Relaxed surfaces of Ag2BeSiO4 (Pca21)

Miller indices refer to the conventional cell with roughly a = 10.2 Å, b = 5.0 Å, c = 14.4 Å. A slab's termination, or an adsorbate's site, needn't be the most stable one. Unless it was free, the lattice is the bulk crystal's, which may come from another functional.

A (100) slab (16 Ag, 8 Be, 32 O and 8 Si atoms), relaxed in r2SCAN:
64
Lattice="4.9116 0 0 0 14.4079 0 0 0 26.458" pbc="T T F"
Ag 2.404 11.363 7.102
O 4.659 11.21 7.391
O 1.327 13.289 7.736
Ag 3.99 9.402 8.328
Si 0.091 12.467 8.402
Be 2.382 14.155 8.473
O 3.756 13.478 8.668
O 2.033 1.036 9.22
O 3.018 7.942 9.665
O 0.572 11.906 9.864
Si 2.323 1.867 10.561
Ag 2.418 5.647 10.622
Ag 0.105 7.23 10.583
Ag 4.858 14.404 10.628
O 3.898 2.265 10.732
O 1.468 3.28 10.674
O 1.046 9.385 10.792
O 3.513 10.382 10.766
Ag 2.52 12.554 10.838
Be 4.869 3.422 10.943
Si 2.626 9.024 10.856
Be 0.165 10.759 10.921
O 4.342 4.726 11.64
O 1.872 0.913 11.838
O 3.005 8.325 12.29
O 0.464 11.369 12.461
O 1.204 6.395 12.647
O 3.663 13.424 12.692
Be 2.446 0.047 13.113
Ag 2.558 3.497 13.131
Si 4.884 5.4 13.057
Ag 0.111 1.703 13.209
Ag 0.111 8.907 13.249
Be 2.446 7.251 13.345
Ag 2.558 10.701 13.327
Si 4.884 12.604 13.401
O 3.663 6.22 13.766
O 1.204 13.599 13.811
O 0.464 4.165 13.997
O 3.005 1.121 14.168
O 1.872 8.117 14.62
O 4.342 11.93 14.819
Be 0.165 3.555 15.537
Be 4.869 10.626 15.515
Si 2.626 1.82 15.602
Ag 2.52 5.351 15.62
O 1.046 2.181 15.666
O 3.513 3.178 15.692
O 3.898 9.469 15.726
Ag 4.858 7.2 15.83
O 1.468 10.484 15.784
Ag 2.418 12.851 15.836
Ag 0.105 0.026 15.875
Si 2.323 9.071 15.897
O 0.572 4.702 16.594
O 3.018 0.738 16.793
O 2.033 8.24 17.238
O 3.756 6.274 17.79
Be 2.382 6.951 17.985
Ag 3.99 2.198 18.13
Si 0.091 5.263 18.056
O 1.327 6.085 18.722
O 4.659 4.006 19.067
Ag 2.404 4.159 19.356

A (100) slab with H added as an adsorbate (32 Ag, 16 Be, 1 H, 64 O and 16 Si atoms), relaxed in r2SCAN with the first 64 atoms held:
129
Lattice="9.8231 0 0 0 14.4079 0 0 0 26.458" pbc="T T F"
Ag 2.404 11.363 5.852
Ag 7.315 11.363 5.852
O 4.659 11.21 6.141
O 9.571 11.21 6.141
O 1.327 13.289 6.486
O 6.239 13.289 6.486
Ag 3.99 9.402 7.078
Ag 8.902 9.402 7.078
Si 0.091 12.467 7.152
Si 5.003 12.467 7.152
Be 2.382 14.155 7.223
Be 7.294 14.155 7.223
O 3.756 13.478 7.418
O 8.668 13.478 7.418
O 2.033 1.036 7.97
O 6.945 1.036 7.97
O 3.018 7.942 8.415
O 7.93 7.942 8.415
O 0.572 11.906 8.614
O 5.483 11.906 8.614
Si 2.323 1.867 9.311
Si 7.234 1.867 9.311
Ag 0.105 7.23 9.333
Ag 5.017 7.23 9.333
O 1.468 3.28 9.424
O 6.379 3.28 9.424
Ag 2.418 5.647 9.372
Ag 7.33 5.647 9.372
Ag 4.858 14.404 9.378
Ag 9.77 14.404 9.378
O 3.898 2.265 9.482
O 8.81 2.265 9.482
O 1.046 9.385 9.542
O 5.958 9.385 9.542
O 3.513 10.382 9.516
O 8.424 10.382 9.516
Si 2.626 9.024 9.606
Si 7.538 9.024 9.606
Ag 2.52 12.554 9.588
Ag 7.432 12.554 9.588
Be 4.869 3.422 9.693
Be 9.781 3.422 9.693
Be 0.165 10.759 9.671
Be 5.076 10.759 9.671
O 4.342 4.726 10.39
O 9.253 4.726 10.39
O 1.872 0.913 10.588
O 6.784 0.913 10.588
O 3.005 8.325 11.04
O 7.917 8.325 11.04
O 0.464 11.369 11.211
O 5.375 11.369 11.211
O 1.204 6.395 11.397
O 6.116 6.395 11.397
O 3.663 13.424 11.442
O 8.575 13.424 11.442
Si 4.884 5.4 11.807
Si 9.795 5.4 11.807
Be 2.446 0.047 11.863
Be 7.358 0.047 11.863
Ag 2.558 3.497 11.881
Ag 7.47 3.497 11.881
Ag 0.111 1.703 11.959
Ag 5.023 1.703 11.959
Ag 0.117 8.916 11.99
Ag 5.03 8.92 11.993
Ag 2.573 10.709 12.044
Be 2.442 7.247 12.089
Be 7.359 7.248 12.091
Ag 7.462 10.69 12.08
Si 4.897 12.617 12.149
Si 9.789 12.6 12.146
O 3.661 6.218 12.51
O 8.577 6.217 12.517
O 6.115 13.625 12.534
O 1.186 13.612 12.552
O 0.481 4.168 12.744
O 5.354 4.159 12.746
O 3.001 1.088 12.991
O 7.951 1.067 12.969
O 1.853 8.091 13.367
O 6.787 8.091 13.378
O 9.247 11.892 13.551
O 4.391 11.963 13.591
Si 2.594 1.885 14.344
Si 7.537 1.851 14.336
Be 0.147 3.6 14.274
Be 5.062 3.574 14.27
Be 4.875 10.63 14.267
Be 9.751 10.588 14.27
O 5.937 2.175 14.376
O 8.401 3.221 14.378
Ag 2.534 5.367 14.384
Ag 7.437 5.422 14.376
O 3.878 9.486 14.398
Ag 2.32 12.677 14.437
O 1.021 2.217 14.479
O 3.515 3.188 14.507
Ag 4.846 7.209 14.55
O 8.795 9.429 14.522
O 1.432 10.444 14.538
Ag 7.315 12.748 14.531
Ag 9.757 7.194 14.62
Si 2.321 9.056 14.623
O 6.361 10.422 14.593
Si 7.222 9.017 14.678
Ag 0.02 14.387 14.717
Ag 5.109 14.364 14.814
O 5.547 4.676 15.337
O 0.528 4.779 15.316
O 2.943 0.715 15.54
O 7.85 0.885 15.656
O 6.95 8.139 15.999
O 2.092 8.244 15.982
H 2.828 1.013 16.451
O 3.84 6.298 16.497
O 8.695 6.234 16.73
Be 2.469 6.967 16.73
Si 5.003 5.204 16.795
Si 0.19 5.297 16.838
Be 7.299 6.883 16.798
Ag 5.949 2.315 16.869
Ag 8.932 2.282 16.901
O 6.247 5.977 17.527
O 1.434 6.106 17.453
O 4.54 3.895 17.664
O 0.01 3.969 17.829
Ag 2.382 3.849 17.858
Ag 7.527 4.279 18.221

A (100) slab with H added as an adsorbate (32 Ag, 16 Be, 1 H, 64 O and 16 Si atoms), relaxed in r2SCAN with the first 64 atoms held:
129
Lattice="9.8231 0 0 0 14.4079 0 0 0 26.458" pbc="T T F"
Ag 2.404 11.363 5.852
Ag 7.315 11.363 5.852
O 4.659 11.21 6.141
O 9.571 11.21 6.141
O 1.327 13.289 6.486
O 6.239 13.289 6.486
Ag 3.99 9.402 7.078
Ag 8.902 9.402 7.078
Si 0.091 12.467 7.152
Si 5.003 12.467 7.152
Be 2.382 14.155 7.223
Be 7.294 14.155 7.223
O 3.756 13.478 7.418
O 8.668 13.478 7.418
O 2.033 1.036 7.97
O 6.945 1.036 7.97
O 3.018 7.942 8.415
O 7.93 7.942 8.415
O 0.572 11.906 8.614
O 5.483 11.906 8.614
Si 2.323 1.867 9.311
Si 7.234 1.867 9.311
Ag 0.105 7.23 9.333
Ag 5.017 7.23 9.333
O 1.468 3.28 9.424
O 6.379 3.28 9.424
Ag 2.418 5.647 9.372
Ag 7.33 5.647 9.372
Ag 4.858 14.404 9.378
Ag 9.77 14.404 9.378
O 3.898 2.265 9.482
O 8.81 2.265 9.482
O 1.046 9.385 9.542
O 5.958 9.385 9.542
O 3.513 10.382 9.516
O 8.424 10.382 9.516
Si 2.626 9.024 9.606
Si 7.538 9.024 9.606
Ag 2.52 12.554 9.588
Ag 7.432 12.554 9.588
Be 4.869 3.422 9.693
Be 9.781 3.422 9.693
Be 0.165 10.759 9.671
Be 5.076 10.759 9.671
O 4.342 4.726 10.39
O 9.253 4.726 10.39
O 1.872 0.913 10.588
O 6.784 0.913 10.588
O 3.005 8.325 11.04
O 7.917 8.325 11.04
O 0.464 11.369 11.211
O 5.375 11.369 11.211
O 1.204 6.395 11.397
O 6.116 6.395 11.397
O 3.663 13.424 11.442
O 8.575 13.424 11.442
Si 4.884 5.4 11.807
Si 9.795 5.4 11.807
Be 2.446 0.047 11.863
Be 7.358 0.047 11.863
Ag 2.558 3.497 11.881
Ag 7.47 3.497 11.881
Ag 0.111 1.703 11.959
Ag 5.023 1.703 11.959
Ag 0.143 8.939 11.955
Ag 5.048 8.945 11.981
Be 7.359 7.246 12.08
Be 2.451 7.254 12.09
Ag 2.587 10.745 12.054
Ag 7.466 10.721 12.101
Si 9.804 12.614 12.146
Si 4.891 12.601 12.163
O 3.663 6.224 12.503
O 8.563 6.207 12.503
O 1.205 13.611 12.552
O 6.11 13.615 12.555
O 0.477 4.191 12.771
O 5.354 4.168 12.766
O 2.957 1.198 12.897
O 7.891 1.154 12.94
O 1.905 8.085 13.402
O 6.808 8.063 13.391
O 4.414 11.873 13.582
O 9.254 11.925 13.555
Be 0.004 10.629 14.208
Be 0.144 3.616 14.281
Be 5.038 3.593 14.299
Ag 2.543 5.268 14.312
Ag 7.372 5.373 14.35
Be 4.945 10.569 14.307
Si 2.599 1.811 14.38
Si 7.554 1.852 14.384
O 8.9 9.425 14.372
O 1.042 2.276 14.509
O 5.983 2.266 14.521
O 8.419 3.232 14.458
Ag 9.767 7.125 14.452
Ag 4.855 7.181 14.489
O 3.945 9.415 14.504
O 1.523 10.511 14.462
O 3.525 3.136 14.553
Si 2.349 9.093 14.626
Ag 2.479 12.852 14.614
Ag 7.371 12.875 14.574
Ag 0.16 0 14.719
Si 7.347 8.979 14.658
O 6.433 10.35 14.659
Ag 5.07 14.398 14.746
O 0.408 4.917 15.316
O 5.319 4.858 15.31
O 2.939 0.637 15.49
O 7.973 0.795 15.587
O 7.352 8.039 15.969
O 2.007 8.356 16.019
O 3.257 5.982 16.59
Ag 4.487 1.918 16.747
Be 2.19 7.027 16.672
Si 9.737 5.118 16.847
Si 4.738 5.323 16.793
Be 7.109 6.781 16.812
Ag 9.233 2.071 16.861
O 8.22 5.643 16.971
Ag 6.917 3.536 17.13
O 5.76 6.397 17.383
O 0.828 6.48 17.423
H 0.234 7.213 17.627
O 4.599 3.965 17.717
Ag 2.432 3.639 17.777
O 0.283 3.84 17.767

A (100) slab with H added as an adsorbate (32 Ag, 16 Be, 1 H, 64 O and 16 Si atoms, net moment 1 μB), relaxed in r2SCAN with the first 64 atoms held:
129
Lattice="9.8231 0 0 0 14.4079 0 0 0 26.458" pbc="T T F"
Ag 2.404 11.363 5.852
Ag 7.315 11.363 5.852
O 4.659 11.21 6.141
O 9.571 11.21 6.141
O 1.327 13.289 6.486
O 6.239 13.289 6.486
Ag 3.99 9.402 7.078
Ag 8.902 9.402 7.078
Si 0.091 12.467 7.152
Si 5.003 12.467 7.152
Be 2.382 14.155 7.223
Be 7.294 14.155 7.223
O 3.756 13.478 7.418
O 8.668 13.478 7.418
O 2.033 1.036 7.97
O 6.945 1.036 7.97
O 3.018 7.942 8.415
O 7.93 7.942 8.415
O 0.572 11.906 8.614
O 5.483 11.906 8.614
Si 2.323 1.867 9.311
Si 7.234 1.867 9.311
Ag 0.105 7.23 9.333
Ag 5.017 7.23 9.333
O 1.468 3.28 9.424
O 6.379 3.28 9.424
Ag 2.418 5.647 9.372
Ag 7.33 5.647 9.372
Ag 4.858 14.404 9.378
Ag 9.77 14.404 9.378
O 3.898 2.265 9.482
O 8.81 2.265 9.482
O 1.046 9.385 9.542
O 5.958 9.385 9.542
O 3.513 10.382 9.516
O 8.424 10.382 9.516
Si 2.626 9.024 9.606
Si 7.538 9.024 9.606
Ag 2.52 12.554 9.588
Ag 7.432 12.554 9.588
Be 4.869 3.422 9.693
Be 9.781 3.422 9.693
Be 0.165 10.759 9.671
Be 5.076 10.759 9.671
O 4.342 4.726 10.39
O 9.253 4.726 10.39
O 1.872 0.913 10.588
O 6.784 0.913 10.588
O 3.005 8.325 11.04
O 7.917 8.325 11.04
O 0.464 11.369 11.211
O 5.375 11.369 11.211
O 1.204 6.395 11.397
O 6.116 6.395 11.397
O 3.663 13.424 11.442
O 8.575 13.424 11.442
Si 4.884 5.4 11.807
Si 9.795 5.4 11.807
Be 2.446 0.047 11.863
Be 7.358 0.047 11.863
Ag 2.558 3.497 11.881
Ag 7.47 3.497 11.881
Ag 0.111 1.703 11.959
Ag 5.023 1.703 11.959
Ag 0.118 8.917 11.99
Ag 5.034 8.916 11.986
Be 2.448 7.239 12.088
Be 7.355 7.25 12.091
Ag 2.545 10.697 12.052
Ag 7.48 10.735 12.083
Si 4.876 12.602 12.153
Si 9.806 12.616 12.155
O 3.66 6.208 12.517
O 8.574 6.219 12.51
O 1.215 13.602 12.543
O 6.11 13.589 12.576
O 5.388 4.168 12.746
O 0.482 4.188 12.765
O 3.022 1.134 12.92
O 7.914 1.123 12.924
O 1.878 8.062 13.38
O 6.763 8.089 13.367
O 9.219 11.898 13.529
O 4.284 11.939 13.57
Be 9.746 10.61 14.237
Si 2.648 1.863 14.334
Be 0.171 3.57 14.296
Be 5.103 3.583 14.283
Be 4.852 10.626 14.252
Si 7.562 1.835 14.352
O 1.054 2.19 14.399
O 3.522 3.228 14.429
O 8.437 3.2 14.429
Ag 2.493 5.382 14.376
Ag 7.454 5.369 14.376
O 8.788 9.447 14.444
O 5.979 2.198 14.451
O 3.879 9.468 14.477
O 1.432 10.417 14.495
O 6.359 10.481 14.477
Ag 5.013 0.014 14.596
Ag 4.843 7.206 14.58
Ag 9.76 7.209 14.569
Si 2.316 9.031 14.644
Si 7.209 9.075 14.62
Ag 2.364 12.659 14.622
Ag 7.514 13.037 14.613
Ag 0.416 0.141 15.204
O 5.494 4.74 15.342
O 0.585 4.676 15.395
O 7.995 0.779 15.555
O 3.076 0.855 15.577
H 1.003 13.023 15.698
O 2.034 8.214 15.996
O 6.93 8.271 15.979
O 8.703 6.335 16.524
O 3.761 6.268 16.586
Be 7.322 7.002 16.728
Ag 4.075 2.292 16.842
Si 0.077 5.276 16.833
Si 5.052 5.308 16.812
Be 2.384 6.942 16.763
Ag 8.874 2.241 16.924
O 1.333 6.066 17.511
O 6.274 6.144 17.467
O 4.778 4.039 17.844
O 9.47 4.059 17.855
Ag 2.507 4.242 18.127
Ag 7.247 4.138 18.17

A (100) slab (32 Ag, 16 Be, 64 O and 16 Si atoms), relaxed in r2SCAN with the first 64 atoms held:
128
Lattice="9.8231 0 0 0 14.4079 0 0 0 26.458" pbc="T T F"
Ag 2.404 11.363 5.852
Ag 7.315 11.363 5.852
O 4.659 11.21 6.141
O 9.571 11.21 6.141
O 1.327 13.289 6.486
O 6.239 13.289 6.486
Ag 3.99 9.402 7.078
Ag 8.902 9.402 7.078
Si 0.091 12.467 7.152
Si 5.003 12.467 7.152
Be 2.382 14.155 7.223
Be 7.294 14.155 7.223
O 3.756 13.478 7.418
O 8.668 13.478 7.418
O 2.033 1.036 7.97
O 6.945 1.036 7.97
O 3.018 7.942 8.415
O 7.93 7.942 8.415
O 0.572 11.906 8.614
O 5.483 11.906 8.614
Si 2.323 1.867 9.311
Si 7.234 1.867 9.311
Ag 0.105 7.23 9.333
Ag 5.017 7.23 9.333
O 1.468 3.28 9.424
O 6.379 3.28 9.424
Ag 2.418 5.647 9.372
Ag 7.33 5.647 9.372
Ag 4.858 14.404 9.378
Ag 9.77 14.404 9.378
O 3.898 2.265 9.482
O 8.81 2.265 9.482
O 1.046 9.385 9.542
O 5.958 9.385 9.542
O 3.513 10.382 9.516
O 8.424 10.382 9.516
Si 2.626 9.024 9.606
Si 7.538 9.024 9.606
Ag 2.52 12.554 9.588
Ag 7.432 12.554 9.588
Be 4.869 3.422 9.693
Be 9.781 3.422 9.693
Be 0.165 10.759 9.671
Be 5.076 10.759 9.671
O 4.342 4.726 10.39
O 9.253 4.726 10.39
O 1.872 0.913 10.588
O 6.784 0.913 10.588
O 3.005 8.325 11.04
O 7.917 8.325 11.04
O 0.464 11.369 11.211
O 5.375 11.369 11.211
O 1.204 6.395 11.397
O 6.116 6.395 11.397
O 3.663 13.424 11.442
O 8.575 13.424 11.442
Si 4.884 5.4 11.807
Si 9.795 5.4 11.807
Be 2.446 0.047 11.863
Be 7.358 0.047 11.863
Ag 2.558 3.497 11.881
Ag 7.47 3.497 11.881
Ag 0.111 1.703 11.959
Ag 5.023 1.703 11.959
Ag 0.117 8.925 11.991
Ag 5.024 8.924 11.993
Be 2.444 7.255 12.1
Be 7.361 7.255 12.094
Ag 2.569 10.734 12.07
Ag 7.482 10.716 12.061
Si 9.813 12.624 12.147
Si 4.881 12.604 12.155
O 3.663 6.222 12.52
O 8.574 6.217 12.517
O 1.209 13.623 12.537
O 6.111 13.61 12.56
O 0.477 4.166 12.737
O 5.33 4.147 12.762
O 7.933 1.086 12.941
O 2.995 1.228 12.854
O 1.868 8.13 13.37
O 6.793 8.118 13.37
O 4.355 11.928 13.569
O 9.274 11.955 13.573
Si 7.593 1.821 14.348
Be 5.052 3.537 14.318
Be 0.197 3.56 14.271
Be 4.88 10.629 14.26
Be 9.792 10.646 14.257
Si 2.621 1.744 14.382
O 1.054 2.191 14.436
O 8.446 3.195 14.402
Ag 2.61 5.23 14.36
Ag 7.439 5.372 14.355
O 8.827 9.48 14.445
O 6.002 2.174 14.464
Ag 4.872 7.218 14.545
O 3.906 9.474 14.46
O 1.481 10.503 14.542
O 6.387 10.473 14.544
Ag 7.294 12.806 14.494
Ag 9.784 7.202 14.584
Si 2.333 9.08 14.641
Si 7.257 9.071 14.641
Ag 4.969 0.035 14.662
O 3.563 3.046 14.653
Ag 2.353 12.739 14.722
Ag 0.16 0 14.758
O 0.594 4.729 15.312
O 5.529 4.704 15.339
O 2.862 0.454 15.37
O 7.941 0.796 15.603
O 7.005 8.236 15.986
O 2.052 8.255 15.985
O 3.827 6.327 16.498
O 8.718 6.265 16.59
Be 2.44 6.969 16.718
Be 7.345 6.957 16.742
Ag 5.843 2.374 16.831
Si 0.171 5.277 16.794
Si 5.034 5.282 16.801
Ag 8.883 2.259 16.898
O 1.416 6.074 17.442
O 6.282 6.089 17.478
Ag 2.448 3.953 17.828
O 4.644 4.007 17.753
O 9.7 3.993 17.803
Ag 7.472 4.316 18.186

A (100) slab (32 Ag, 16 Be, 64 O and 16 Si atoms), relaxed in HSE06+D4 with the first 64 atoms held:
128
Lattice="9.8231 0 0 0 14.4079 0 0 0 26.458" pbc="T T F"
Ag 2.404 11.363 5.852
Ag 7.315 11.363 5.852
O 4.659 11.21 6.141
O 9.571 11.21 6.141
O 1.327 13.289 6.486
O 6.239 13.289 6.486
Ag 3.99 9.402 7.078
Ag 8.902 9.402 7.078
Si 0.091 12.467 7.152
Si 5.003 12.467 7.152
Be 2.382 14.155 7.223
Be 7.294 14.155 7.223
O 3.756 13.478 7.418
O 8.668 13.478 7.418
O 2.033 1.036 7.97
O 6.945 1.036 7.97
O 3.018 7.942 8.415
O 7.93 7.942 8.415
O 0.572 11.906 8.614
O 5.483 11.906 8.614
Si 2.323 1.867 9.311
Si 7.234 1.867 9.311
Ag 0.105 7.23 9.333
Ag 5.017 7.23 9.333
O 1.468 3.28 9.424
O 6.379 3.28 9.424
Ag 2.418 5.647 9.372
Ag 7.33 5.647 9.372
Ag 4.858 14.404 9.378
Ag 9.77 14.404 9.378
O 3.898 2.265 9.482
O 8.81 2.265 9.482
O 1.046 9.385 9.542
O 5.958 9.385 9.542
O 3.513 10.382 9.516
O 8.424 10.382 9.516
Si 2.626 9.024 9.606
Si 7.538 9.024 9.606
Ag 2.52 12.554 9.588
Ag 7.432 12.554 9.588
Be 4.869 3.422 9.693
Be 9.781 3.422 9.693
Be 0.165 10.759 9.671
Be 5.076 10.759 9.671
O 4.342 4.726 10.39
O 9.253 4.726 10.39
O 1.872 0.913 10.588
O 6.784 0.913 10.588
O 3.005 8.325 11.04
O 7.917 8.325 11.04
O 0.464 11.369 11.211
O 5.375 11.369 11.211
O 1.204 6.395 11.397
O 6.116 6.395 11.397
O 3.663 13.424 11.442
O 8.575 13.424 11.442
Si 4.884 5.4 11.807
Si 9.795 5.4 11.807
Be 2.446 0.047 11.863
Be 7.358 0.047 11.863
Ag 2.558 3.497 11.881
Ag 7.47 3.497 11.881
Ag 0.111 1.703 11.959
Ag 5.023 1.703 11.959
Ag 0.127 8.895 11.956
Ag 5.039 8.895 11.956
Ag 2.569 10.717 12.038
Ag 7.48 10.717 12.038
Be 2.448 7.244 12.084
Be 7.36 7.244 12.084
Si 4.888 12.61 12.14
Si 9.799 12.61 12.14
O 3.663 6.218 12.503
O 8.575 6.218 12.503
O 1.209 13.6 12.545
O 6.12 13.6 12.545
O 0.467 4.16 12.727
O 5.379 4.16 12.727
O 3.006 1.122 12.895
O 7.918 1.122 12.895
O 1.867 8.091 13.351
O 6.779 8.091 13.351
O 4.353 11.95 13.561
O 9.265 11.95 13.561
Be 4.868 10.627 14.207
Be 9.78 10.627 14.207
Si 2.634 1.822 14.326
Si 7.546 1.822 14.326
Be 0.172 3.554 14.253
Be 5.084 3.554 14.253
Ag 2.526 5.319 14.347
Ag 7.438 5.319 14.347
O 1.06 2.193 14.387
O 5.972 2.193 14.387
O 3.526 3.174 14.399
O 8.437 3.174 14.399
O 3.89 9.48 14.384
O 8.802 9.48 14.384
Ag 4.858 7.224 14.531
Ag 9.769 7.224 14.531
O 1.46 10.475 14.464
O 6.372 10.475 14.464
Ag 2.416 12.82 14.547
Ag 7.328 12.82 14.547
Ag 0.1 0.064 14.57
Ag 5.012 0.064 14.57
Si 2.324 9.075 14.591
Si 7.236 9.075 14.591
O 0.569 4.7 15.299
O 5.48 4.7 15.299
O 3.025 0.748 15.512
O 7.936 0.748 15.512
O 2.058 8.279 15.953
O 6.97 8.279 15.953
O 3.754 6.295 16.456
O 8.666 6.295 16.456
Si 0.084 5.282 16.74
Si 4.995 5.282 16.74
Be 2.386 6.976 16.664
Be 7.298 6.976 16.664
Ag 3.98 2.229 16.842
Ag 8.892 2.229 16.842
O 1.321 6.114 17.394
O 6.233 6.114 17.394
O 4.626 4.053 17.765
O 9.537 4.053 17.765
Ag 2.425 4.289 18.154
Ag 7.337 4.289 18.154

A (100) slab with H added as an adsorbate (32 Ag, 16 Be, 1 H, 64 O and 16 Si atoms, net moment 1 μB), relaxed in HSE06+D4 with the first 64 atoms held:
129
Lattice="9.8231 0 0 0 14.4079 0 0 0 26.458" pbc="T T F"
Ag 2.404 11.363 5.852
Ag 7.315 11.363 5.852
O 4.659 11.21 6.141
O 9.571 11.21 6.141
O 1.327 13.289 6.486
O 6.239 13.289 6.486
Ag 3.99 9.402 7.078
Ag 8.902 9.402 7.078
Si 0.091 12.467 7.152
Si 5.003 12.467 7.152
Be 2.382 14.155 7.223
Be 7.294 14.155 7.223
O 3.756 13.478 7.418
O 8.668 13.478 7.418
O 2.033 1.036 7.97
O 6.945 1.036 7.97
O 3.018 7.942 8.415
O 7.93 7.942 8.415
O 0.572 11.906 8.614
O 5.483 11.906 8.614
Si 2.323 1.867 9.311
Si 7.234 1.867 9.311
Ag 0.105 7.23 9.333
Ag 5.017 7.23 9.333
O 1.468 3.28 9.424
O 6.379 3.28 9.424
Ag 2.418 5.647 9.372
Ag 7.33 5.647 9.372
Ag 4.858 14.404 9.378
Ag 9.77 14.404 9.378
O 3.898 2.265 9.482
O 8.81 2.265 9.482
O 1.046 9.385 9.542
O 5.958 9.385 9.542
O 3.513 10.382 9.516
O 8.424 10.382 9.516
Si 2.626 9.024 9.606
Si 7.538 9.024 9.606
Ag 2.52 12.554 9.588
Ag 7.432 12.554 9.588
Be 4.869 3.422 9.693
Be 9.781 3.422 9.693
Be 0.165 10.759 9.671
Be 5.076 10.759 9.671
O 4.342 4.726 10.39
O 9.253 4.726 10.39
O 1.872 0.913 10.588
O 6.784 0.913 10.588
O 3.005 8.325 11.04
O 7.917 8.325 11.04
O 0.464 11.369 11.211
O 5.375 11.369 11.211
O 1.204 6.395 11.397
O 6.116 6.395 11.397
O 3.663 13.424 11.442
O 8.575 13.424 11.442
Si 4.884 5.4 11.807
Si 9.795 5.4 11.807
Be 2.446 0.047 11.863
Be 7.358 0.047 11.863
Ag 2.558 3.497 11.881
Ag 7.47 3.497 11.881
Ag 0.111 1.703 11.959
Ag 5.023 1.703 11.959
Ag 0.129 8.901 11.953
Ag 5.049 8.904 11.952
Ag 2.589 10.717 12.007
Ag 7.465 10.719 12.042
Be 2.445 7.241 12.08
Be 7.362 7.238 12.078
Si 4.905 12.627 12.141
Si 9.791 12.605 12.137
O 3.661 6.217 12.501
O 8.576 6.212 12.502
O 1.192 13.609 12.547
O 6.121 13.626 12.513
O 0.506 4.174 12.724
O 5.345 4.15 12.73
O 7.948 1.09 12.929
O 3.003 1.105 12.951
O 6.78 8.048 13.357
O 1.852 8.071 13.352
O 9.256 11.921 13.549
O 4.378 11.96 13.56
Be 0.162 3.601 14.236
Be 4.865 10.627 14.199
Be 9.751 10.597 14.211
Si 2.599 1.88 14.31
Si 7.565 1.871 14.304
O 8.418 3.247 14.295
Be 5.074 3.57 14.254
O 3.868 9.491 14.336
O 1.034 2.226 14.423
O 5.97 2.198 14.366
Ag 2.549 5.322 14.358
Ag 7.434 5.401 14.36
O 8.787 9.443 14.401
Ag 2.348 12.645 14.422
O 3.537 3.159 14.504
Ag 4.845 7.238 14.527
O 1.425 10.439 14.48
O 6.354 10.414 14.471
Ag 7.29 12.718 14.537
Ag 0.003 0 14.593
Ag 9.767 7.215 14.556
Si 7.224 9.028 14.602
Si 2.319 9.058 14.583
Ag 5.18 14.394 14.998
O 0.549 4.745 15.293
O 5.529 4.695 15.297
O 2.899 0.683 15.486
O 7.956 0.93 15.603
O 6.966 8.221 15.961
O 2.099 8.273 15.955
H 2.737 0.945 16.395
O 3.823 6.314 16.446
O 8.703 6.299 16.571
Si 5.016 5.254 16.747
Be 7.315 6.948 16.709
Be 2.456 6.985 16.678
Ag 5.796 2.281 16.837
Si 0.157 5.319 16.77
Ag 8.882 2.363 16.87
O 1.412 6.118 17.393
O 6.262 6.058 17.435
O 4.593 3.982 17.676
O 9.697 4.062 17.807
Ag 2.429 4.059 17.984
Ag 7.48 4.395 18.268
